Relaxed structures from a DFT study of a Ga dangling bond (backed by two As and one O) near the interface of Al2O3 on Ga-terminated GaAs(001)

They can include metastable forms and reference structures, such as a clean host or a free molecule. Learned potentials proposed many of the starting structures, and made any amorphous part.

A reaction's end (Al56As48Ga56H3O95, charge +1), relaxed in r2SCAN:
258
Lattice="11.3358 0 0 0 11.3358 0 -0.0466 0.1965 31.2178" pbc="T T T"
Ga 8.665 8.702 0.176
Ga 2.576 8.821 0.246
Ga 8.168 2.743 0.269
O 1.742 4.093 0.271
Ga 5.797 5.498 0.339
Ga 0.132 11.254 0.324
Ga 5.274 0.47 0.503
Ga 2.87 2.905 0.999
As 9.825 4.285 1.387
As 1.271 7.145 1.478
As 7.071 7.259 1.491
As 4.113 10.048 1.709
As 9.904 10.053 1.75
As 1.347 1.326 1.919
As 6.98 1.45 1.88
As 4.381 4.435 1.97
Ga 8.47 5.729 2.914
Ga 11.231 2.957 2.989
Ga 2.704 5.835 3.039
Ga 5.619 8.595 3.003
Ga 11.308 8.524 3.05
Ga 8.461 0.034 3.202
Ga 5.719 2.954 3.331
Ga 2.795 11.336 3.295
As 1.344 4.333 4.447
As 9.866 7.108 4.439
As 9.864 1.548 4.508
As 4.179 7.212 4.464
As 7.014 9.941 4.53
As 4.223 1.49 4.605
As 7.154 4.418 4.567
As 1.339 9.908 4.582
Ga 11.277 0.081 5.903
Ga 2.76 2.927 5.92
Ga 11.286 5.733 5.891
Ga 5.61 5.784 5.885
Ga 8.462 8.514 5.896
Ga 5.642 0.059 5.973
Ga 8.494 2.937 5.968
Ga 2.8 8.56 5.97
As 1.371 1.475 7.337
As 4.213 4.339 7.308
As 1.369 7.133 7.346
As 7.033 7.146 7.349
As 9.874 9.97 7.305
As 7.063 1.502 7.353
As 9.908 4.332 7.37
As 4.213 9.984 7.373
Ga 8.482 0.055 8.724
Ga 5.618 2.914 8.741
Ga 2.807 5.733 8.737
Ga 11.296 8.575 8.748
Ga 2.787 0.057 8.766
Ga 11.307 2.891 8.751
Ga 8.455 5.724 8.759
Ga 5.636 8.571 8.765
As 1.393 4.314 10.137
As 7.078 9.988 10.149
As 9.903 1.448 10.157
As 4.218 1.476 10.162
As 7.043 4.306 10.19
As 4.206 7.156 10.169
As 9.867 7.159 10.166
As 1.384 9.965 10.208
Ga 2.779 2.89 11.536
Ga -0.015 5.74 11.529
Ga 5.66 11.385 11.547
Ga 8.471 2.838 11.554
Ga 5.641 5.775 11.578
Ga 2.797 8.529 11.635
Ga 8.461 8.578 11.588
Ga 11.305 11.395 11.611
As 4.183 4.322 12.911
As 9.917 4.286 12.902
As 7.089 1.404 13.007
As 1.389 1.51 13.012
As 7.013 7.227 13.029
As 9.912 9.941 13.034
As 4.291 9.958 12.987
As 1.355 7.082 13.053
Ga 5.657 2.955 14.23
Ga 8.514 5.737 14.224
Ga 2.852 11.384 14.306
Ga 11.269 2.925 14.408
Ga 2.855 5.685 14.429
Ga 0 8.563 14.489
Ga 8.465 11.268 14.472
Ga 5.565 8.56 14.588
As 4.417 1.409 15.646
As 7.014 4.433 15.567
As 9.867 1.464 15.794
As 9.844 7.032 15.813
As 1.593 9.964 15.791
As 1.325 4.302 15.931
As 4.007 7.174 15.917
As 7.135 9.895 16.083
H 3.583 2.286 16.577
Ga 8.242 2.894 16.883
Ga 0.187 0.154 16.976
Ga 5.61 5.778 17.05
Ga 5.929 0.332 17.255
Ga 0.15 6 17.318
Ga 8.211 7.965 17.358
Ga 2.634 8.605 17.712
O 7.01 1.79 17.878
Ga 1.857 2.931 17.886
O 0.9 7.685 17.922
H 5.016 4.689 18.03
O 6.654 7.12 17.959
O 1.19 1.246 18.243
O 8.709 3.716 18.443
O 11.153 10.388 18.436
O 4.311 8.434 18.627
O 4.778 11.298 18.65
Al 11.085 8.687 18.836
O 11.266 5.076 18.909
O 9.42 7.969 18.881
O 2.733 4.001 19.067
O 2.319 10.011 19.227
Al 7.533 2.461 19.503
Al 5.793 7.634 19.534
Al 1.077 11.271 19.609
Al 10.01 3.906 19.687
Al 4.038 9.784 19.794
Al 5.18 0.853 20.084
O 6.383 3.809 20.081
Al 4.366 4.116 20.107
Al 1.36 4.832 20.201
O 4.868 6.072 20.197
O 6.894 0.801 20.308
O 9.123 2.344 20.317
O 0.347 3.196 20.345
O 1.855 6.659 20.329
O 7.299 6.933 20.421
O 6.057 9.349 20.391
Al 8.847 7.698 20.603
O 11.299 8.637 20.612
O 4.31 2.291 20.672
Al 7.223 5.219 20.823
O 10.868 11.301 20.775
O 9.037 4.956 20.857
O 1.834 0.903 21.018
Al 3.447 6.73 21.079
O 8.705 9.386 21.103
O 3.852 8.473 21.159
Al 7.301 10.531 21.191
O 4.269 11.072 21.156
O 3.065 4.71 21.321
Al 9.72 1.157 21.362
Al 0.544 7.124 21.453
Al 10.36 9.831 21.611
Al 0.887 2.236 21.687
O 0.276 5.328 21.663
Al 3.375 1.219 21.827
O 9.866 7.165 22.068
O 8.548 0.26 22.217
Al 5.013 9.287 22.279
Al 9.964 5.288 22.417
O 6.742 5.227 22.534
O 10.753 1.874 22.622
O 2.155 2.767 22.831
O 6.45 10.352 22.831
O 3.541 6.602 22.945
O 6.036 7.891 23.041
Al 2.972 4.506 23.073
O 1.032 7.707 23.056
O 6.656 2.128 23.262
O 9.006 3.873 23.307
O 10.734 9.717 23.335
Al 5.379 6.209 23.356
O 3.975 0.873 23.46
Al 7.213 3.811 23.518
O 4.623 4.403 23.644
O 3.713 9.432 23.61
Al 7.644 0.361 23.756
Al 2.626 7.955 23.841
Al 10.625 7.639 23.861
Al 9.828 2.481 24.014
O 10.621 5.841 24.041
Al 7.139 8.863 24.105
O 1.478 0.704 24.29
Al 5.325 1.632 24.287
Al 0.368 10.683 24.487
Al 3.067 10.919 24.47
Al 1.529 2.588 24.635
O 2.011 4.463 24.584
O 8.239 10.203 24.562
O 8.764 7.825 24.692
O 8.75 1.407 24.836
O 11.148 3.103 24.967
O 1.751 9.693 25.022
O 5.301 6.304 25.105
O 6.413 0.508 25.211
O 6.818 4.229 25.166
Al 5.011 4.471 25.439
Al 10.87 4.822 25.417
O 4.676 2.663 25.53
O 2.312 7.2 25.504
Al 9.462 9.407 25.528
O 11.002 8.189 25.595
O 6.109 8.97 25.631
O 10.598 10.796 25.839
O 3.978 11.413 25.944
Al 2.238 5.478 26.051
O 9.388 5.147 26.34
Al 1.315 8.48 26.263
Al 7.788 1.161 26.426
O 2.023 2.32 26.389
Al 5.855 7.352 26.368
Al 5.642 10.539 26.383
Al 8.96 7.11 26.524
Al 3.7 1.747 26.621
Al 7.607 4.582 26.727
O 3.748 4.874 26.665
O 0.617 5.248 26.76
O 7.338 6.518 26.838
O 7.924 2.792 27.042
O 8.858 8.921 27.113
O 4.61 7.244 27.603
Al 10.541 11.105 27.571
O 6.685 11.499 27.614
O 9.076 0.698 27.808
Al 0.863 2.312 27.795
O 6.042 4.535 27.798
O 2.085 9.031 27.773
O 4.82 9.85 27.854
O 0.704 0.566 28.035
O 10.673 3.172 28
O 9.948 6.929 28.011
Al 10.401 5.185 28.115
O 4.349 1.685 28.234
Al 4.501 5.55 28.281
Al 9.013 2.66 28.435
Al 3.742 8.547 28.405
O 11.007 9.708 28.514
O 8.62 4.523 28.747
Al 9.653 8.559 28.782
Al 4.82 11.318 28.792
Al 1.422 10.363 28.935
O 1.863 2.849 29.139
O 3.017 5.406 29.123
Al 7.691 11.46 29.226
Al 6.943 4.857 29.296
O 3.019 11.301 29.313
Al 3.138 1.728 29.555
O 0.095 5.347 29.6
O 5.675 6.029 29.744
O 8.427 9.848 29.724
Al 1.712 4.586 29.814
O 8.284 1.853 29.882
O 3.526 8.489 30.084
O 6.011 11.451 30.092
H 10.773 0.957 30.408
O 9.787 7.732 30.483
O 1.17 10.137 30.716
O 6.905 4.221 30.931
O 3.952 1.976 31.072
Ga 10.857 6.267 31.153

A reaction's end (Al56As48Ga56H3O95, charge +1), relaxed in r2SCAN:
258
Lattice="11.3358 0 0 0 11.3358 0 -0.0466 0.1965 31.2178" pbc="T T T"
Ga 8.663 8.698 0.172
Ga 2.57 8.82 0.247
Ga 8.162 2.742 0.271
O 1.738 4.094 0.264
Ga 5.79 5.502 0.337
Ga 0.128 11.255 0.322
Ga 5.268 0.471 0.503
Ga 2.864 2.906 0.995
As 9.816 4.29 1.391
As 1.259 7.149 1.481
As 7.063 7.265 1.492
As 4.102 10.055 1.714
As 9.894 10.059 1.747
As 1.337 1.333 1.92
As 6.966 1.458 1.885
As 4.37 4.442 1.969
Ga 8.461 5.74 2.918
Ga 11.223 2.966 2.993
Ga 2.693 5.844 3.042
Ga 5.61 8.605 3.006
Ga 11.297 8.534 3.054
Ga 8.451 0.042 3.203
Ga 5.705 2.966 3.337
Ga 2.785 11.347 3.3
As 9.852 7.124 4.448
As 9.851 1.561 4.511
As 1.331 4.348 4.455
As 4.165 7.226 4.467
As 7.001 9.956 4.536
As 4.206 1.506 4.617
As 7.141 4.433 4.573
As 1.325 9.922 4.587
Ga 11.264 0.099 5.909
Ga 2.742 2.947 5.936
Ga 11.273 5.749 5.902
Ga 5.595 5.802 5.889
Ga 8.448 8.534 5.908
Ga 5.63 0.075 5.983
Ga 8.482 2.952 5.973
Ga 2.789 8.577 5.975
As 4.2 4.364 7.321
As 9.858 9.997 7.316
As 1.344 1.499 7.353
As 7.05 1.523 7.364
As 9.889 4.351 7.38
As 1.356 7.156 7.355
As 7.009 7.169 7.357
As 4.195 10.005 7.384
Ga 8.47 0.085 8.744
Ga 2.772 0.089 8.775
Ga 5.602 2.936 8.752
Ga 11.276 2.911 8.776
Ga 8.429 5.745 8.762
Ga 2.796 5.764 8.751
Ga 5.618 8.597 8.783
Ga 11.285 8.605 8.754
As 1.385 4.333 10.139
As 4.205 1.503 10.177
As 9.863 1.483 10.203
As 7.021 4.331 10.207
As 4.187 7.193 10.2
As 9.839 7.188 10.154
As 1.364 10.008 10.217
As 7.057 10.023 10.165
Ga 11.294 5.764 11.497
Ga 5.648 0.087 11.575
Ga 11.296 0.101 11.638
Ga 2.765 2.914 11.556
Ga 8.412 2.866 11.615
Ga 5.615 5.789 11.597
Ga 8.452 8.613 11.588
Ga 2.783 8.595 11.655
As 9.922 4.313 12.899
As 4.157 4.352 12.947
As 1.396 1.535 13.043
As 1.298 7.141 13.004
As 7.009 7.247 13.027
As 4.269 10.033 13.036
As 9.882 9.983 13.041
As 6.996 1.458 13.098
Ga 8.561 5.803 14.206
Ga 2.901 0.167 14.424
Ga 5.464 2.923 14.391
Ga 11.302 2.989 14.424
Ga 2.707 5.685 14.37
Ga -0.022 8.603 14.483
Ga 8.442 11.314 14.486
Ga 5.609 8.625 14.561
As 7.117 4.356 15.483
As 9.921 1.464 15.782
As 9.856 7.065 15.828
As 3.839 7.328 15.772
As 1.598 9.974 15.771
As 4.124 1.645 15.997
As 1.365 4.322 15.964
As 7.092 9.962 16.1
H 4.579 6.218 16.523
Ga 8.306 2.839 16.889
Ga 0.253 0.19 16.979
Ga 5.821 0.411 17.231
Ga 6.107 5.504 17.27
Ga 0.175 5.991 17.327
Ga 8.233 8.059 17.34
Ga 2.393 2.724 17.615
Ga 2.602 8.652 17.744
O 7.02 1.788 17.869
O 6.694 7.12 17.942
O 0.895 7.7 17.919
H 5.061 4.675 18.049
O 1.307 1.238 18.196
O 8.689 3.749 18.431
O 11.186 10.409 18.431
O 4.319 8.405 18.594
O 4.786 11.264 18.694
Al 11.086 8.709 18.831
O 11.255 5.098 18.924
O 9.412 8.014 18.871
O 2.857 3.899 18.995
O 2.344 9.992 19.235
Al 7.538 2.432 19.497
Al 5.789 7.618 19.543
Al 1.122 11.296 19.574
Al 10.03 3.886 19.666
Al 4.077 9.762 19.775
Al 5.2 0.81 20.127
O 6.393 3.787 20.075
Al 4.368 4.048 20.123
Al 1.376 4.768 20.141
O 4.886 6.037 20.182
O 6.915 0.782 20.31
O 9.151 2.299 20.253
O 0.352 3.178 20.338
O 1.874 6.616 20.292
O 7.318 6.9 20.4
O 6.091 9.33 20.36
Al 8.856 7.691 20.596
O -0.025 8.608 20.601
O 4.346 2.246 20.725
Al 7.243 5.19 20.835
O 10.895 11.284 20.772
O 9.046 4.903 20.862
O 1.856 0.889 21.009
Al 3.459 6.695 21.048
O 3.897 8.433 21.127
O 8.729 9.371 21.121
Al 7.326 10.51 21.189
O 4.286 11.019 21.188
Al 9.737 1.138 21.342
O 3.057 4.66 21.288
Al 0.561 7.081 21.423
Al 10.395 9.812 21.604
Al 0.899 2.221 21.671
O 0.303 5.295 21.656
Al 3.38 1.186 21.849
O 9.873 7.13 22.05
O 8.559 0.259 22.212
Al 5.007 9.281 22.277
Al 9.988 5.257 22.405
O 6.748 5.206 22.536
O 10.76 1.865 22.607
O 2.167 2.736 22.828
O 6.462 10.331 22.821
O 3.537 6.569 22.915
O 1.038 7.682 23.031
O 6.035 7.874 23.031
Al 2.965 4.482 23.051
O 6.661 2.11 23.264
O 9.011 3.852 23.312
Al 5.378 6.19 23.342
O 10.747 9.694 23.331
O 3.984 0.837 23.474
Al 7.222 3.792 23.524
O 4.617 4.384 23.625
O 3.703 9.401 23.599
Al 7.655 0.345 23.753
Al 10.634 7.616 23.845
Al 2.627 7.917 23.823
Al 9.836 2.456 24.005
O 10.63 5.819 24.032
Al 7.143 8.845 24.096
O 1.483 0.684 24.288
Al 5.333 1.61 24.29
Al 0.372 10.664 24.488
Al 3.069 10.89 24.478
Al 1.532 2.568 24.63
O 2.015 4.441 24.572
O 8.245 10.183 24.552
O 8.765 7.804 24.684
O 8.756 1.389 24.836
O 11.151 3.082 24.964
O 1.754 9.678 25.029
O 5.289 6.289 25.09
O 6.42 0.488 25.211
O 6.808 4.214 25.166
Al 5 4.453 25.421
Al 10.863 4.801 25.411
O 4.671 2.645 25.522
O 2.311 7.177 25.489
Al 9.468 9.385 25.518
O 11.006 8.169 25.582
O 6.108 8.954 25.622
O 10.597 10.778 25.835
Al 2.235 5.455 26.04
O 3.981 11.39 25.951
O 9.382 5.131 26.334
Al 1.319 8.457 26.257
Al 7.791 1.146 26.426
O 2.023 2.302 26.387
Al 5.847 7.336 26.356
Al 5.647 10.52 26.387
Al 8.954 7.092 26.515
Al 3.7 1.728 26.619
Al 7.599 4.567 26.726
O 3.748 4.857 26.656
O 0.615 5.229 26.752
O 7.33 6.502 26.827
O 7.921 2.778 27.04
O 8.858 8.905 27.103
O 4.605 7.229 27.594
Al 10.538 11.09 27.566
O 6.684 11.487 27.615
O 9.075 0.687 27.808
Al 0.859 2.299 27.79
O 6.041 4.522 27.803
O 2.084 9.012 27.771
O 4.826 9.832 27.86
O 0.701 0.553 28.031
O 10.67 3.16 27.998
O 9.942 6.915 28.004
Al 10.396 5.171 28.112
O 4.348 1.673 28.232
Al 4.5 5.535 28.273
Al 9.009 2.649 28.434
Al 3.741 8.53 28.406
O 11.004 9.693 28.511
O 8.617 4.512 28.746
Al 9.649 8.546 28.775
Al 4.819 11.305 28.791
Al 1.419 10.349 28.931
O 1.859 2.839 29.135
O 3.013 5.395 29.113
Al 7.687 11.452 29.228
Al 6.942 4.853 29.298
O 3.016 11.289 29.309
Al 3.134 1.719 29.551
O 0.09 5.34 29.596
O 5.672 6.026 29.74
O 8.423 9.84 29.719
Al 1.707 4.579 29.806
O 8.28 1.846 29.884
O 3.519 8.481 30.086
O 6.007 11.445 30.094
H 10.773 0.958 30.403
O 9.78 7.724 30.479
O 1.165 10.135 30.714
O 6.903 4.223 30.935
O 3.944 1.973 31.069
Ga 10.853 6.26 31.149

A reaction's end (Al56As48Ga56H3O95, charge +1), relaxed in r2SCAN:
258
Lattice="11.3358 0 0 0 11.3358 0 -0.0466 0.1965 31.2178" pbc="T T T"
Ga 8.668 8.681 0.167
Ga 8.168 2.741 0.295
O 1.741 4.089 0.26
Ga 5.79 5.508 0.344
Ga 2.595 8.813 0.252
Ga 0.136 11.243 0.31
Ga 5.275 0.472 0.515
Ga 2.863 2.898 0.99
As 9.814 4.298 1.393
As 1.258 7.155 1.48
As 7.055 7.272 1.494
As 4.097 10.064 1.722
As 9.884 10.062 1.734
As 1.324 1.335 1.909
As 6.956 1.466 1.901
As 4.357 4.445 1.962
Ga 8.446 5.745 2.911
Ga 11.21 2.968 2.983
Ga 2.677 5.841 3.032
Ga 11.279 8.537 3.042
Ga 5.598 8.61 3.002
Ga 8.438 0.039 3.195
Ga 5.682 2.973 3.336
Ga 2.762 11.352 3.295
As 1.303 4.355 4.444
As 9.825 7.135 4.438
As 4.138 7.234 4.449
As 9.825 1.569 4.495
As 6.977 9.964 4.529
As 4.173 1.518 4.61
As 7.111 4.447 4.563
As 1.292 9.932 4.573
Ga 11.225 0.106 5.891
Ga 2.702 2.953 5.924
Ga 8.444 2.957 5.949
Ga 5.556 5.813 5.871
Ga 11.235 5.754 5.884
Ga 8.412 8.54 5.897
Ga 2.75 8.578 5.948
Ga 5.592 0.081 5.966
As 1.292 1.51 7.335
As 7.002 1.538 7.339
As 4.144 4.389 7.299
As 1.308 7.17 7.33
As 6.962 7.181 7.341
As 9.811 10.013 7.299
As 9.839 4.361 7.356
As 4.143 10.009 7.354
Ga 2.712 0.086 8.739
Ga 8.41 0.096 8.718
Ga 5.548 2.961 8.71
Ga 2.725 5.774 8.733
Ga 8.379 5.754 8.737
Ga 11.234 8.616 8.725
Ga 11.212 2.919 8.751
Ga 5.55 8.599 8.755
As 4.129 1.532 10.107
As 1.29 4.358 10.119
As 9.789 7.202 10.12
As 6.977 10.038 10.122
As 9.792 1.501 10.181
As 6.958 4.35 10.176
As 4.111 7.2 10.181
As 1.3 10.019 10.195
Ga 5.569 0.136 11.496
Ga 2.67 2.912 11.487
Ga 11.208 5.784 11.506
Ga 8.371 8.614 11.521
Ga 11.217 0.108 11.606
Ga 8.344 2.896 11.588
Ga 5.535 5.789 11.568
Ga 2.702 8.598 11.637
As 4.074 4.305 12.884
As 9.799 4.359 12.919
As 4.183 10.107 12.943
As 6.915 1.48 13.04
As 1.287 1.581 13.001
As 1.239 7.13 13.018
As 6.935 7.261 12.966
As 9.767 9.994 12.976
Ga 2.792 0.197 14.343
Ga 2.653 5.6 14.344
Ga 8.382 5.801 14.252
Ga 5.349 2.878 14.35
Ga 11.205 3.035 14.411
Ga 11.127 8.565 14.411
Ga 5.587 8.75 14.41
Ga 8.362 11.363 14.423
As 6.931 4.3 15.514
As 3.998 7.247 15.487
As 1.334 10.081 15.607
As 9.786 1.534 15.748
As 9.672 7.082 15.845
As 4.013 1.605 15.979
As 1.272 4.352 15.977
As 7.049 10.012 16.028
H 6.189 5.087 16.556
Ga 8.126 2.81 16.931
Ga 0.087 0.261 16.963
Ga 2.446 8.43 16.973
Ga 5.678 0.323 17.215
Ga 0.003 6.027 17.305
Ga 8.226 8.235 17.456
Ga 2.325 2.715 17.569
Ga 4.898 6.94 17.65
O 0.874 7.683 17.784
O 6.855 1.72 17.916
O 1.227 1.269 18.142
O 6.561 7.664 18.226
H 4.664 5.526 18.258
O 3.774 8.368 18.304
O 10.988 10.561 18.413
O 8.58 3.684 18.459
O 4.659 10.986 18.663
O 9.573 8.189 18.8
Al 0.058 8.888 18.842
O 11.156 5.106 18.912
O 2.825 3.747 19.063
O 1.851 9.916 19.403
Al 7.444 2.334 19.541
Al 0.955 11.439 19.577
Al 9.934 3.804 19.663
Al 3.566 9.566 19.654
Al 1.28 4.723 20.022
Al 6.344 7.709 20.021
Al 5.197 0.434 20.109
Al 4.384 3.643 20.139
O 6.291 3.729 20.096
O 9.103 2.172 20.201
O 6.894 0.652 20.339
O 0.292 3.12 20.252
O 1.973 6.456 20.321
O 7.813 6.855 20.422
O 4.384 1.942 20.646
O 5.391 6.304 20.562
Al 9.291 7.76 20.563
O 11.248 8.467 20.62
O 6.246 9.348 20.618
Al 7.203 5.21 20.843
O 10.899 11.276 20.824
O 9.041 4.709 20.947
O 1.822 0.963 20.974
Al 3.647 6.562 21.019
O 3.883 8.359 20.979
O 8.853 9.351 21.249
O 4.133 10.806 21.168
O 3.473 4.639 21.276
Al 7.46 10.51 21.338
Al 9.758 1.149 21.378
Al 0.656 6.957 21.483
Al 0.92 2.314 21.667
O 0.394 5.151 21.669
Al 10.511 9.806 21.681
Al 3.358 1.039 21.816
O 10.042 7.013 22.101
Al 4.994 9.305 22.163
O 8.601 0.293 22.289
Al 10.028 5.159 22.432
O 10.793 1.918 22.603
O 6.874 5.21 22.589
O 2.23 2.78 22.783
O 3.596 6.52 22.902
O 6.471 10.375 22.908
Al 3.108 4.476 23.03
O 6.056 7.894 22.995
O 1.115 7.633 23.052
O 6.724 2.1 23.304
Al 5.471 6.182 23.31
O 4.046 0.791 23.427
O 9.067 3.823 23.421
O 10.866 9.715 23.377
O 3.715 9.36 23.539
Al 7.278 3.785 23.572
O 4.741 4.358 23.637
Al 7.701 0.357 23.828
Al 2.711 7.851 23.814
Al 10.71 7.515 23.892
Al 9.901 2.425 24.062
O 10.74 5.728 24.059
Al 7.115 8.902 24.068
O 1.566 0.692 24.258
Al 5.369 1.585 24.286
Al 0.463 10.676 24.54
Al 3.141 10.855 24.465
Al 1.627 2.578 24.623
O 2.147 4.418 24.567
O 8.3 10.153 24.552
O 8.882 7.762 24.695
O 8.823 1.367 24.905
O 11.24 3.04 24.996
O 5.347 6.293 25.068
O 1.84 9.706 25.095
O 6.856 4.193 25.217
O 6.475 0.497 25.26
Al 5.057 4.446 25.423
O 4.691 2.629 25.504
Al 10.912 4.746 25.461
O 2.394 7.162 25.493
Al 9.545 9.357 25.497
O 11.105 8.148 25.595
O 6.138 8.955 25.626
O 10.651 10.769 25.853
O 4.05 11.378 25.931
Al 2.306 5.435 26.038
Al 5.893 7.326 26.349
Al 1.405 8.444 26.267
O 2.078 2.282 26.391
O 9.435 5.102 26.375
Al 5.696 10.515 26.412
Al 7.835 1.146 26.48
Al 9.001 7.087 26.517
Al 3.749 1.708 26.619
O 3.822 4.855 26.671
Al 7.643 4.558 26.762
O 0.694 5.194 26.762
O 7.378 6.496 26.83
O 7.964 2.775 27.093
O 8.92 8.902 27.094
O 4.658 7.226 27.599
Al 10.573 11.077 27.582
O 6.723 11.478 27.653
O 9.116 0.678 27.849
Al 0.901 2.292 27.784
O 6.099 4.519 27.845
O 2.132 8.989 27.802
O 4.863 9.828 27.875
O 0.741 0.545 28.036
O 10.71 3.152 28.018
O 9.982 6.907 28.01
Al 10.422 5.164 28.137
O 4.391 1.657 28.234
Al 4.559 5.532 28.287
Al 3.793 8.517 28.429
Al 9.057 2.642 28.48
O 11.043 9.687 28.533
O 8.671 4.51 28.801
Al 9.687 8.538 28.775
Al 4.86 11.296 28.811
Al 1.457 10.341 28.937
O 1.9 2.839 29.128
O 3.079 5.383 29.14
Al 6.991 4.866 29.334
O 3.054 11.282 29.318
Al 7.723 11.446 29.258
Al 3.168 1.714 29.545
O 0.134 5.349 29.599
O 8.446 9.825 29.721
Al 1.748 4.578 29.802
O 5.726 6.052 29.753
O 8.31 1.838 29.921
O 3.572 8.47 30.112
O 6.037 11.437 30.123
H 10.79 0.936 30.381
O 9.794 7.71 30.482
O 1.197 10.133 30.721
O 6.907 4.221 30.961
O 3.958 1.973 31.073
Ga 10.876 6.254 31.15
